Relaxed structures from a DFT study of CH3CH(CH)OH adsorbed on Co(0001)

They can include metastable forms and reference structures, such as a clean host or a free molecule. Learned potentials proposed many of the starting structures, and made any amorphous part.

A slab (C3Co64H6O, net moment 102.9 μB), relaxed in rev-vdW-DF2 with the first 32 atoms held:
74
Lattice="9.913 0 0 -4.9565 8.5849 0 0 0 25" pbc="T T F"
Co 0 1.431 6
Co 2.478 1.431 6
Co 4.957 1.431 6
Co 7.435 1.431 6
Co -1.239 3.577 6
Co 1.239 3.577 6
Co 3.717 3.577 6
Co 6.196 3.577 6
Co -2.478 5.723 6
Co 0 5.723 6
Co 2.478 5.723 6
Co 4.957 5.723 6
Co -3.717 7.87 6
Co -1.239 7.87 6
Co 1.239 7.87 6
Co 3.717 7.87 6
Co 1.239 0.715 8.001
Co 3.717 0.715 8.001
Co 6.196 0.715 8.001
Co 8.674 0.715 8.001
Co 0 2.862 8.001
Co 2.478 2.862 8.001
Co 4.957 2.862 8.001
Co 7.435 2.862 8.001
Co -1.239 5.008 8.001
Co 1.239 5.008 8.001
Co 3.717 5.008 8.001
Co 6.196 5.008 8.001
Co -2.478 7.154 8.001
Co 0 7.154 8.001
Co 2.478 7.154 8.001
Co 4.957 7.154 8.001
Co 2.482 1.427 10.032
Co 7.443 1.426 10.032
Co -1.225 3.571 10.019
Co 1.252 3.574 10.036
Co -2.469 5.715 10.031
Co 0.009 5.719 10.037
Co 2.488 5.713 10.037
Co 4.963 5.722 10.037
Co -3.708 7.864 10.041
Co -1.227 7.863 10.028
Co 1.251 7.861 10.022
Co 0.001 1.421 10.051
Co 4.966 1.447 10.052
Co 3.736 3.567 10.06
Co 6.188 3.563 10.051
Co 3.726 7.873 10.051
Co 1.244 0.709 11.983
Co 3.715 0.693 11.954
Co 6.182 0.671 11.994
Co 8.673 0.716 12.041
Co 2.478 2.846 11.976
Co 0.026 2.877 11.97
Co 7.465 2.889 11.987
Co -1.235 4.998 11.97
Co 1.243 5.005 11.983
Co 3.726 5.013 11.978
Co 6.211 5.017 11.965
Co -2.466 7.149 11.978
Co 2.476 7.124 11.971
Co 0.008 7.156 11.975
Co 4.964 7.156 11.98
Co 4.961 2.866 12.079
C 7.272 1.522 13.355
H 8.21 0.984 13.778
O 5.23 2.568 14.236
H 4.537 1.886 14.351
C 6.528 1.971 14.6
H 7.394 3.936 14.83
H 6.311 1.088 15.23
C 7.279 3.014 15.419
H 8.282 2.644 15.676
H 6.731 3.24 16.343

A slab (C3Co64H6O, net moment 102.9 μB), relaxed in rev-vdW-DF2 with the first 32 atoms held:
74
Lattice="9.913 0 0 -4.9565 8.5849 0 0 0 25" pbc="T T F"
Co 0 1.431 6
Co 2.478 1.431 6
Co 4.957 1.431 6
Co 7.435 1.431 6
Co -1.239 3.577 6
Co 1.239 3.577 6
Co 3.717 3.577 6
Co 6.196 3.577 6
Co -2.478 5.723 6
Co 0 5.723 6
Co 2.478 5.723 6
Co 4.957 5.723 6
Co -3.717 7.87 6
Co -1.239 7.87 6
Co 1.239 7.87 6
Co 3.717 7.87 6
Co 1.239 0.715 8.001
Co 3.717 0.715 8.001
Co 6.196 0.715 8.001
Co 8.674 0.715 8.001
Co 0 2.862 8.001
Co 2.478 2.862 8.001
Co 4.957 2.862 8.001
Co 7.435 2.862 8.001
Co -1.239 5.008 8.001
Co 1.239 5.008 8.001
Co 3.717 5.008 8.001
Co 6.196 5.008 8.001
Co -2.478 7.154 8.001
Co 0 7.154 8.001
Co 2.478 7.154 8.001
Co 4.957 7.154 8.001
Co 2.488 1.426 10.041
Co 4.969 1.425 10.029
Co 7.446 1.421 10.019
Co -1.23 3.573 10.032
Co 3.721 3.573 10.034
Co 0.013 5.717 10.021
Co 2.491 5.721 10.036
Co -3.711 7.868 10.036
Co -1.23 7.862 10.031
Co 1.247 7.864 10.037
Co 3.727 7.859 10.037
Co 0.008 1.434 10.051
Co 1.24 3.568 10.051
Co 6.205 3.593 10.051
Co -2.486 5.71 10.052
Co 4.975 5.713 10.06
Co 1.246 0.718 11.98
Co 3.729 0.711 11.978
Co 6.204 0.717 11.972
Co 8.672 0.685 11.971
Co 4.955 2.841 11.957
Co 7.423 2.814 11.986
Co -0.001 2.862 12.041
Co 2.482 2.856 11.983
Co -1.212 5.037 11.993
Co 1.264 5.024 11.971
Co 3.716 4.994 11.975
Co 0.004 7.144 11.973
Co -2.462 7.166 11.966
Co 2.482 7.151 11.983
Co 4.964 7.159 11.977
Co 6.2 5.011 12.079
C -1.411 3.663 13.354
H -0.454 3.166 13.778
O 6.491 4.771 14.22
H 5.748 4.169 14.43
C -2.168 4.1 14.596
H 6.838 2.192 15.073
H -1.583 4.887 15.107
C 7.448 2.964 15.568
H 8.385 2.493 15.897
H 6.921 3.343 16.456

A slab (C3Co64H6O, net moment 103 μB), relaxed in rev-vdW-DF2 with the first 32 atoms held:
74
Lattice="9.913 0 0 -4.9565 8.5849 0 0 0 25" pbc="T T F"
Co 0 1.431 6
Co 2.478 1.431 6
Co 4.957 1.431 6
Co 7.435 1.431 6
Co -1.239 3.577 6
Co 1.239 3.577 6
Co 3.717 3.577 6
Co 6.196 3.577 6
Co -2.478 5.723 6
Co 0 5.723 6
Co 2.478 5.723 6
Co 4.957 5.723 6
Co -3.717 7.87 6
Co -1.239 7.87 6
Co 1.239 7.87 6
Co 3.717 7.87 6
Co 1.239 0.715 8.001
Co 3.717 0.715 8.001
Co 6.196 0.715 8.001
Co 8.674 0.715 8.001
Co 0 2.862 8.001
Co 2.478 2.862 8.001
Co 4.957 2.862 8.001
Co 7.435 2.862 8.001
Co -1.239 5.008 8.001
Co 1.239 5.008 8.001
Co 3.717 5.008 8.001
Co 6.196 5.008 8.001
Co -2.478 7.154 8.001
Co 0 7.154 8.001
Co 2.478 7.154 8.001
Co 4.957 7.154 8.001
Co 0.009 1.429 10.042
Co 2.486 1.431 10.041
Co 4.963 1.429 10.039
Co 7.442 1.425 10.043
Co -1.238 3.576 10.037
Co 1.246 3.576 10.036
Co 3.727 3.577 10.036
Co 6.21 3.575 10.034
Co -2.469 5.72 10.037
Co 0.005 5.724 10.038
Co 2.486 5.721 10.039
Co 4.967 5.725 10.038
Co -3.707 7.866 10.043
Co -1.236 7.865 10.043
Co 1.248 7.869 10.041
Co 3.724 7.869 10.044
Co 1.243 0.722 11.979
Co 3.724 0.721 11.976
Co 6.197 0.72 11.983
Co 8.682 0.721 11.985
Co 7.44 2.843 11.973
Co 0.002 2.871 11.977
Co 2.485 2.868 11.979
Co 4.966 2.871 11.974
Co -1.218 4.999 12.034
Co 1.238 5.007 11.978
Co 3.734 5.007 11.98
Co 6.184 4.998 12.024
Co 2.483 7.147 11.986
Co -2.473 7.17 12.015
Co 0.029 7.159 11.975
Co 4.937 7.158 11.979
C -2.477 5.692 13.344
H -2.51 6.851 13.66
H 7.318 3.978 14.645
C -2.55 5.08 14.749
H 5.425 5.355 14.853
H -0.425 5.062 15.169
O 6.195 5.562 15.418
C -1.351 5.463 15.604
H -1.267 6.559 15.673
H -1.481 5.056 16.616

A slab (C3Co64H6O, net moment 103.4 μB), relaxed in rev-vdW-DF2 with the first 32 atoms held:
74
Lattice="9.913 0 0 -4.9565 8.5849 0 0 0 25" pbc="T T F"
Co 0 1.431 6
Co 2.478 1.431 6
Co 4.957 1.431 6
Co 7.435 1.431 6
Co -1.239 3.577 6
Co 1.239 3.577 6
Co 3.717 3.577 6
Co 6.196 3.577 6
Co -2.478 5.723 6
Co 0 5.723 6
Co 2.478 5.723 6
Co 4.957 5.723 6
Co -3.717 7.87 6
Co -1.239 7.87 6
Co 1.239 7.87 6
Co 3.717 7.87 6
Co 1.239 0.715 8.001
Co 3.717 0.715 8.001
Co 6.196 0.715 8.001
Co 8.674 0.715 8.001
Co 0 2.862 8.001
Co 2.478 2.862 8.001
Co 4.957 2.862 8.001
Co 7.435 2.862 8.001
Co -1.239 5.008 8.001
Co 1.239 5.008 8.001
Co 3.717 5.008 8.001
Co 6.196 5.008 8.001
Co -2.478 7.154 8.001
Co 0 7.154 8.001
Co 2.478 7.154 8.001
Co 4.957 7.154 8.001
Co 0.006 1.424 10.035
Co 4.965 1.422 10.035
Co 7.443 1.428 10.039
Co -1.232 3.578 10.034
Co 1.251 3.573 10.049
Co 3.72 3.571 10.047
Co 6.204 3.576 10.033
Co -2.471 5.721 10.043
Co 0.001 5.725 10.011
Co 4.97 5.726 10.012
Co -3.707 7.873 10.037
Co -1.236 7.873 10.036
Co 3.715 7.86 10.05
Co 2.486 1.44 10.059
Co 2.485 5.736 10.062
Co 1.258 7.86 10.05
Co 1.24 0.713 11.98
Co 3.73 0.71 11.985
Co 6.197 0.716 11.974
Co 8.679 0.715 11.974
Co -0.021 2.848 11.974
Co 4.988 2.845 11.973
Co 7.44 2.861 11.978
Co -1.224 5.006 11.978
Co 1.225 4.976 12
Co 3.738 4.977 11.991
Co 6.193 5.002 11.974
Co -0.011 7.144 11.951
Co 4.975 7.14 11.96
Co -2.471 7.15 11.986
Co 2.484 2.87 12.055
Co 2.489 7.163 12.085
C 2.484 4.474 13.397
H 2.492 3.402 13.828
O 2.356 6.78 14.238
H 1.413 7.022 14.344
C 2.514 5.367 14.624
H 4.649 5.629 14.806
H 1.658 5.114 15.276
C 3.81 5.27 15.42
H 4.009 4.224 15.695
H 3.743 5.876 16.334

A slab (C3Co64H6O, net moment 102.9 μB), relaxed in rev-vdW-DF2 with the first 32 atoms held:
74
Lattice="9.913 0 0 -4.9565 8.5849 0 0 0 25" pbc="T T F"
Co 0 1.431 6
Co 2.478 1.431 6
Co 4.957 1.431 6
Co 7.435 1.431 6
Co -1.239 3.577 6
Co 1.239 3.577 6
Co 3.717 3.577 6
Co 6.196 3.577 6
Co -2.478 5.723 6
Co 0 5.723 6
Co 2.478 5.723 6
Co 4.957 5.723 6
Co -3.717 7.87 6
Co -1.239 7.87 6
Co 1.239 7.87 6
Co 3.717 7.87 6
Co 1.239 0.715 8.001
Co 3.717 0.715 8.001
Co 6.196 0.715 8.001
Co 8.674 0.715 8.001
Co 0 2.862 8.001
Co 2.478 2.862 8.001
Co 4.957 2.862 8.001
Co 7.435 2.862 8.001
Co -1.239 5.008 8.001
Co 1.239 5.008 8.001
Co 3.717 5.008 8.001
Co 6.196 5.008 8.001
Co -2.478 7.154 8.001
Co 0 7.154 8.001
Co 2.478 7.154 8.001
Co 4.957 7.154 8.001
Co -0.004 1.422 10.048
Co 2.48 1.429 10.034
Co 4.962 1.433 10.045
Co -1.224 3.575 10.013
Co 1.252 3.573 10.038
Co 6.198 3.57 10.047
Co -2.47 5.718 10.031
Co 0.006 5.719 10.041
Co 2.488 5.713 10.036
Co 4.959 5.722 10.033
Co -3.711 7.866 10.036
Co -1.231 7.864 10.032
Co 1.247 7.858 10.007
Co 3.724 7.879 10.047
Co 7.454 1.42 10.061
Co 3.733 3.568 10.059
Co 1.246 0.71 11.972
Co 3.697 0.696 11.973
Co 6.158 0.707 11.989
Co 0.003 2.875 11.961
Co 2.48 2.856 11.98
Co 7.423 2.889 11.998
Co -1.242 4.998 11.973
Co 1.242 5.009 11.985
Co 3.722 5.012 11.983
Co 6.201 5.035 11.971
Co -2.472 7.149 11.977
Co 2.469 7.144 11.953
Co 4.962 7.147 11.97
Co 0.008 7.16 11.972
Co 8.688 0.712 12.08
Co 4.97 2.853 12.053
C 6.365 2.035 13.389
H 5.462 2.611 13.821
O 8.35 0.86 14.212
H 3.299 8.508 14.471
C 7.131 1.58 14.617
H 1.011 8.39 15.042
H 7.505 2.472 15.154
C 6.314 0.712 15.564
H 5.426 1.26 15.909
H 6.909 0.431 16.447
